Relaxed surfaces of NbPd6Ag (P4/mmm)

Miller indices refer to the conventional cell with roughly a = 4.0 Å, c = 8.0 Å. A slab's termination, or an adsorbate's site, needn't be the most stable one. Unless it was free, the lattice is the bulk crystal's, which may come from another functional.

A (001) slab with CO added as an adsorbate (2 Ag, 1 C, 2 Nb, 1 O and 12 Pd atoms), relaxed in RPBE with the first 8 atoms held:
18
Lattice="4.0132 4.0132 0 -4.0132 4.0132 0 0 0 20.7204" pbc="T T F"
Pd 0 2.007 6.174
Pd -2.007 4.013 6.174
Pd 2.007 4.013 6.174
Pd 0 6.02 6.174
Nb 0 0 8.057
Pd -2.007 2.007 8.057
Pd 2.007 2.007 8.057
Nb 0 4.013 8.057
Pd -2.007 4.013 9.902
Pd 0 2.008 9.997
Pd 2.007 4.013 9.961
Pd 0 6.019 9.997
Pd -2.007 2.441 12.126
Pd -2.007 5.585 12.126
Ag 0.418 4.013 12.225
Ag 3.597 4.013 12.223
C -2.009 4.013 13.398
O -2.01 4.013 14.585

A (001) slab with CO added as an adsorbate (2 Ag, 1 C, 2 Nb, 1 O and 12 Pd atoms), relaxed in RPBE with the first 8 atoms held:
18
Lattice="4.0132 4.0132 0 -4.0132 4.0132 0 0 0 20.7204" pbc="T T F"
Pd 0 2.007 6.174
Pd -2.007 4.013 6.174
Pd 2.007 4.013 6.174
Pd 0 6.02 6.174
Nb 0 0 8.057
Pd -2.007 2.007 8.057
Pd 2.007 2.007 8.057
Nb 0 4.013 8.057
Pd 0.004 2.007 9.967
Pd -2.006 4.017 9.967
Pd 2.007 4.009 9.967
Pd -0.004 6.02 9.967
Pd -2.007 2.006 11.954
Ag 0 0 12.149
Pd 2.006 2.007 12.085
Ag -0.001 4.013 12.149
C 2.009 2.009 13.979
O -2.002 6.023 15.137

A (001) slab (2 Ag, 2 Nb and 12 Pd atoms), relaxed in RPBE with the first 8 atoms held:
16
Lattice="4.0132 4.0132 0 -4.0132 4.0132 0 0 0 20.7204" pbc="T T F"
Pd 0 2.007 6.174
Pd -2.007 4.013 6.174
Pd 2.007 4.013 6.174
Pd 0 6.02 6.174
Nb 0 0 8.057
Pd -2.007 2.007 8.057
Pd 2.007 2.007 8.057
Nb 0 4.013 8.057
Pd 0 2.008 9.964
Pd -2.007 4.013 9.961
Pd 2.007 4.013 9.968
Pd 0 6.019 9.964
Pd -2.007 2.034 11.961
Pd -2.007 5.992 11.961
Ag 0.028 4.013 12.152
Ag 3.987 4.013 12.151
